Relaxed surfaces of SnPb3Te8Ge4 (Cm)

Miller indices refer to the conventional cell with roughly a = 19.4 Å, b = 4.4 Å, c = 15.1 Å, beta = 130.4°. A slab's termination, or an adsorbate's site, needn't be the most stable one. Unless it was free, the lattice is the bulk crystal's, which may come from another functional.

A (112) slab (16 Ge, 12 Pb, 4 Sn and 32 Te atoms), relaxed in r2SCAN+rVV10 with the first 32 atoms held:
64
Lattice="9.9248 0 0 2.2802 15.6421 0 0 0 24.0217" pbc="T T F"
Te 6.681 0.832 10.348
Te 4.744 4.737 10.335
Te 2.826 8.637 10.323
Te 10.87 12.591 10.373
Te 1.004 2.866 10.495
Ge 2.072 5.851 10.549
Te 5.157 14.668 10.549
Sn 0.033 0.006 10.586
Ge 4.02 1.931 10.552
Pb 8.009 3.913 10.571
Te 9.039 6.839 10.56
Pb 6.104 7.817 10.567
Ge 10.081 9.799 10.582
Te 7.125 10.749 10.558
Pb 4.182 11.726 10.562
Ge 8.216 13.679 10.569
Te 3.79 1.849 13.448
Te 1.872 5.748 13.435
Te 9.915 9.703 13.486
Te 8.007 13.586 13.46
Te 2.33 15.62 13.608
Pb 7.055 1.025 13.684
Ge 1.117 2.963 13.662
Te 8.084 3.951 13.672
Pb 5.149 4.929 13.68
Ge 9.126 6.91 13.695
Te 6.171 7.861 13.671
Pb 3.228 8.838 13.675
Ge 7.262 10.791 13.681
Te 4.203 11.78 13.662
Sn 11.284 12.76 13.699
Ge 5.346 14.685 13.664
Te 5.764 7.661 7.445
Te 3.84 11.566 7.44
Sn 1.155 2.973 7.545
Te 7.703 3.754 7.454
Pb 9.097 6.855 7.514
Pb 7.19 10.769 7.511
Pb 5.287 14.681 7.502
Te 11.895 15.497 7.54
Ge 7.03 0.987 7.615
Te 3.912 1.944 7.608
Ge 5.111 4.873 7.599
Te 2.015 5.784 7.616
Ge 3.166 8.811 7.587
Te 10.038 9.749 7.65
Ge 11.167 12.745 7.633
Te 8.135 13.661 7.626
Ge 0.187 0.082 16.377
Ge 8.186 4.017 16.425
Ge 6.305 7.911 16.428
Ge 4.403 11.805 16.418
Pb 4.161 2.019 16.532
Te 0.854 2.829 16.525
Pb 2.23 5.929 16.517
Sn 10.286 9.866 16.489
Te 6.98 10.67 16.548
Pb 8.337 13.757 16.535
Te 5.051 14.573 16.542
Te 8.882 6.778 16.563
Te 11.208 12.685 16.68
Te 7.033 1.009 16.771
Te 5.109 4.926 16.768
Te 3.132 8.852 16.753

A (010) slab (20 Ge, 15 Pb, 5 Sn and 40 Te atoms), relaxed in r2SCAN+rVV10:
80
Lattice="15.0781 0 0 -2.5019 14.7277 0 0 0 23.1243" pbc="T T F"
Te 2.376 1.748 7.22
Te 9.929 1.814 7.219
Te 12.458 9.16 7.203
Te 2.448 12.45 7.24
Te 9.966 12.497 7.236
Pb 7.617 0.026 7.289
Te -0.078 5.112 7.253
Te 7.419 5.197 7.29
Pb 2.574 7.391 7.292
Pb 10.146 7.362 7.288
Te 4.958 9.087 7.263
Sn 0.131 0.041 7.353
Ge 5.245 3.72 7.473
Ge 12.795 3.668 7.496
Ge 0.191 11.085 7.49
Ge 7.754 11.066 7.479
Ge 11.301 10.883 9.126
Ge 1.287 3.533 9.157
Ge 8.807 3.525 9.165
Ge 3.805 10.851 9.161
Te 3.688 5.246 9.293
Te 11.219 5.195 9.295
Sn 6.233 7.286 9.321
Pb 13.775 7.293 9.313
Te -1.377 12.63 9.32
Te 6.183 12.574 9.299
Pb 1.259 14.612 9.304
Pb 8.779 14.638 9.309
Te 13.796 1.809 9.389
Te 6.21 1.866 9.365
Te 1.17 9.236 9.37
Te 8.691 9.179 9.362
Sn 0.168 0.006 11.562
Pb 7.671 0.001 11.562
Te 2.397 1.734 11.562
Te 9.956 1.818 11.562
Ge 12.864 3.682 11.562
Ge 5.267 3.772 11.562
Te -0.042 5.128 11.562
Te 7.432 5.209 11.562
Pb 2.632 7.348 11.562
Pb 10.187 7.335 11.562
Te 4.966 9.098 11.562
Te 12.469 9.157 11.562
Ge 0.241 11.121 11.562
Ge 7.79 11.101 11.562
Te 2.462 12.503 11.562
Te 9.982 12.52 11.562
Te 13.796 1.809 13.735
Te 6.21 1.866 13.76
Te 3.688 5.246 13.831
Te 11.219 5.195 13.829
Sn 6.233 7.286 13.803
Pb 13.775 7.293 13.811
Te 1.17 9.236 13.755
Te 8.691 9.179 13.763
Te -1.377 12.63 13.804
Te 6.183 12.574 13.825
Pb 1.259 14.612 13.82
Pb 8.779 14.638 13.815
Ge 1.287 3.533 13.967
Ge 8.807 3.525 13.959
Ge 3.805 10.851 13.963
Ge 11.301 10.883 13.999
Ge 12.795 3.668 15.628
Ge 0.191 11.085 15.634
Ge 7.754 11.066 15.646
Ge 5.245 3.72 15.651
Sn 0.131 0.041 15.771
Pb 7.617 0.026 15.836
Te 7.419 5.197 15.834
Pb 2.574 7.391 15.832
Pb 10.146 7.362 15.836
Te 2.376 1.748 15.905
Te 9.929 1.814 15.905
Te -0.078 5.112 15.872
Te 4.958 9.087 15.862
Te 12.458 9.16 15.922
Te 2.448 12.45 15.884
Te 9.966 12.497 15.889

A (30-2) slab (16 Ge, 12 Pb, 4 Sn and 32 Te atoms), relaxed in r2SCAN+rVV10 with the first 32 atoms held:
64
Lattice="4.3522 0 0 0 35.6497 0 0 0 24.0305" pbc="T T F"
Te 2.176 6.82 10.326
Te 2.176 15.75 10.325
Te 2.176 24.59 10.336
Te 2.176 33.538 10.349
Te 2.176 2.037 10.541
Te 2.176 10.965 10.485
Ge 0 17.646 10.545
Te 2.176 19.952 10.545
Ge 0 26.512 10.528
Te 2.176 28.772 10.543
Pb 0 4.251 10.565
Ge 0 8.729 10.584
Pb 0 13.171 10.556
Sn 0 22.048 10.591
Pb 0 30.983 10.557
Ge 0 35.442 10.583
Te 0 17.856 13.441
Te 0 26.786 13.439
Te 0 8.924 13.464
Te 0 35.626 13.451
Ge 2.176 1.898 13.643
Te 0 22 13.6
Te 0 4.158 13.657
Pb 2.176 6.369 13.672
Ge 2.176 10.828 13.697
Te 0 13.073 13.655
Pb 2.176 15.287 13.68
Ge 2.176 19.765 13.699
Pb 2.176 24.207 13.671
Ge 2.176 28.682 13.66
Te 0 30.988 13.66
Sn 2.176 33.084 13.706
Te 0 4.643 7.433
Te 0 13.485 7.448
Te 0 31.35 7.435
Pb 2.176 1.955 7.492
Sn 2.176 10.857 7.54
Pb 2.176 19.782 7.493
Te 0 22.41 7.533
Pb 2.176 28.695 7.499
Ge 2.176 6.458 7.588
Te 0 8.848 7.624
Ge 2.176 15.31 7.588
Te 0 17.68 7.618
Ge 2.176 24.239 7.61
Te 0 26.577 7.606
Ge 2.176 33.181 7.607
Te 0 35.507 7.61
Ge 0 4.049 16.413
Ge 0 12.907 16.408
Ge 0 21.87 16.379
Ge 0 30.781 16.419
Sn 0 8.531 16.472
Te 2.176 11.079 16.533
Pb 0 17.431 16.525
Pb 0 26.362 16.526
Te 2.176 28.974 16.541
Pb 0 35.296 16.52
Te 2.176 2.249 16.554
Te 2.176 20.057 16.553
Te 2.176 6.509 16.744
Te 2.176 33.151 16.69
Te 2.176 15.296 16.761
Te 2.176 24.232 16.76

A (20-1) slab (8 Ge, 6 Pb, 2 Sn and 16 Te atoms), relaxed in r2SCAN+rVV10 with the first 16 atoms held:
32
Lattice="4.3522 0 0 -2.1761 11.4669 0 0 0 32.8499" pbc="T T F"
Pb 0 5.784 12.019
Te 2.176 3.646 12.596
Ge 0 1.498 13.246
Te 0 11.069 13.539
Pb 2.176 8.666 14.433
Te 0 6.535 15.02
Ge 2.176 4.355 15.619
Te 0 2.454 15.957
Sn 2.176 0.076 16.893
Te 2.176 9.513 17.418
Ge 0 7.294 18.044
Te 2.176 5.409 18.347
Pb 0 2.99 19.27
Te 2.176 0.848 19.801
Ge 2.176 10.19 20.503
Te 0 8.282 20.774
Sn 2.171 11.422 7.357
Te -0.005 9.498 7.729
Ge 2.175 7.159 8.552
Te -0.004 5.346 8.712
Pb 2.177 2.982 9.642
Te 0 0.784 10.187
Ge 0 10.115 10.687
Te 2.173 8.211 11.092
Pb 2.177 5.851 21.808
Te 0 3.706 22.3
Ge 2.182 1.435 22.908
Te 2.179 11.108 23.178
Pb 0.007 8.598 23.951
Te 2.182 6.635 24.727
Ge 0.007 3.989 25.073
Te 2.182 2.271 25.533

A (40-3) slab (24 Ge, 18 Pb, 6 Sn and 48 Te atoms), relaxed in r2SCAN+rVV10 with the first 34 atoms held:
96
Lattice="8.7043 0 0 -2.1761 24.8101 0 0 0 27.8459" pbc="T T F"
Ge 2.176 14.967 11.685
Ge 6.528 14.967 11.685
Te 0 17.208 11.984
Te 4.352 17.208 11.984
Pb 2.176 19.399 12.276
Pb 6.528 19.399 12.276
Te 0 21.96 12.39
Te 4.352 21.96 12.39
Ge 2.176 23.82 12.86
Ge 6.528 23.82 12.86
Te 2.176 1.241 13.101
Te 6.528 1.241 13.101
Pb 0 3.435 13.403
Pb 4.352 3.435 13.403
Te 2.176 6.014 13.489
Te 6.528 6.014 13.489
Ge 0 7.875 13.984
Ge 4.352 7.875 13.984
Te 2.176 10.106 14.166
Te 6.528 10.106 14.166
Pb 0 12.286 14.514
Pb 4.352 12.286 14.514
Te 2.176 14.873 14.608
Te 6.528 14.873 14.608
Ge 0 16.727 15.065
Ge 4.352 16.727 15.065
Te 2.176 19.014 15.354
Te 6.528 19.014 15.354
Sn 0 21.088 15.663
Sn 4.352 21.088 15.663
Te 2.176 23.642 15.729
Te 6.528 23.642 15.729
Ge 2.176 0.714 16.161
Ge 6.528 0.714 16.161
Ge -0.002 4.891 7.546
Te 2.199 6.527 7.569
Te 6.504 6.528 7.57
Pb -0.004 8.703 7.872
Pb 4.345 8.982 7.922
Te 2.173 11.317 8.06
Te 6.53 11.316 8.06
Ge 4.343 13.114 8.596
Ge -0.014 13.182 8.618
Te 2.169 15.366 8.78
Te 6.538 15.367 8.781
Pb -0.004 17.53 8.97
Pb 4.345 17.531 8.97
Te 2.179 20.134 9.202
Te 6.526 20.134 9.201
Ge -0.012 21.941 9.628
Ge 4.345 21.944 9.628
Te 2.178 24.236 9.864
Te 6.534 24.234 9.869
Pb 2.18 1.508 10.052
Pb 6.523 1.506 10.054
Te -0.002 4.295 10.24
Te 4.354 4.201 10.275
Ge 2.281 6.078 10.414
Ge 6.418 6.08 10.421
Te 0.001 8.438 10.912
Te 4.352 8.41 10.884
Sn 2.153 10.52 11.097
Sn 6.551 10.52 11.092
Te -0.001 13.043 11.387
Te 4.352 13.067 11.372
Te 0.001 2.962 16.477
Te 4.35 2.976 16.535
Pb 2.152 5.247 16.751
Pb 6.546 5.241 16.763
Te -0.001 7.78 16.981
Te 4.349 7.779 17.015
Ge 2.204 9.692 17.42
Ge 6.483 9.695 17.406
Te 4.359 11.945 17.643
Te -0.001 11.956 17.632
Pb 2.229 14.162 17.641
Pb 6.467 14.167 17.643
Te 0.006 16.666 17.958
Te 4.346 16.683 17.962
Ge 2.134 18.544 18.074
Ge 6.541 18.526 18.07
Te -0.005 20.784 18.622
Te 4.367 20.79 18.622
Pb 2.18 22.967 18.737
Pb 6.508 23.031 18.745
Te 6.525 0.689 19.05
Te 2.184 0.7 19.057
Ge -0.013 2.464 19.192
Ge 4.293 2.743 19.259
Te 2.194 4.848 19.81
Te 6.523 4.871 19.814
Sn 4.352 6.842 19.917
Sn -0.024 7.234 19.938
Te 2.133 9.484 20.176
Te 6.577 9.477 20.173
Ge 0.006 11.157 20.332

A (111) slab (12 Ge, 9 Pb, 3 Sn and 24 Te atoms), relaxed in r2SCAN+rVV10 with the first 19 atoms held:
48
Lattice="9.9248 0 0 1.3259 13.1282 0 0 0 25.1187" pbc="T T F"
Ge 4.392 12.932 10.429
Te 7.053 11.816 10.491
Sn 10.329 11.07 10.919
Te 3.249 10.109 11.115
Te 8.961 8.05 11.436
Ge 6.308 9.153 11.369
Pb 2.274 7.254 11.825
Te 5.216 6.304 12.053
Te 0.918 4.196 12.325
Ge 8.172 5.386 12.302
Pb 4.195 3.458 12.757
Te 7.13 2.506 12.981
Ge 0.163 1.544 13.206
Te 2.835 0.411 13.262
Pb 7.426 12.794 13.687
Te 10.346 11.759 13.861
Ge 3.438 10.864 14.138
Te 6.098 9.748 14.2
Sn 9.375 9.002 14.628
Sn 11.181 12.924 7.416
Te 4.058 12.315 7.536
Te 9.983 10.213 7.885
Ge 7.315 10.962 7.871
Pb 3.387 9.441 8.135
Te 6.276 8.487 8.318
Te 1.928 6.307 8.771
Ge 9.224 7.242 8.823
Pb 5.242 5.489 9.149
Te 8.135 4.597 9.159
Te 3.835 2.547 9.617
Ge 1.301 3.733 9.573
Pb 7.107 1.838 9.949
Te 9.953 0.708 10.232
Te 2.317 8.054 14.871
Te 8.015 6.008 15.083
Ge 5.377 6.923 15.21
Pb 1.25 4.983 15.388
Ge 7.326 3.088 15.716
Te 4.173 4.247 15.806
Te 9.893 2.154 15.968
Pb 3.288 1.287 16.22
Te 6.172 0.507 16.649
Ge 10.369 12.088 16.664
Te 3.175 11.43 16.961
Pb 6.474 10.49 17.177
Ge 2.77 8.741 17.523
Te 9.355 9.648 17.488
Te 5.267 7.714 17.844
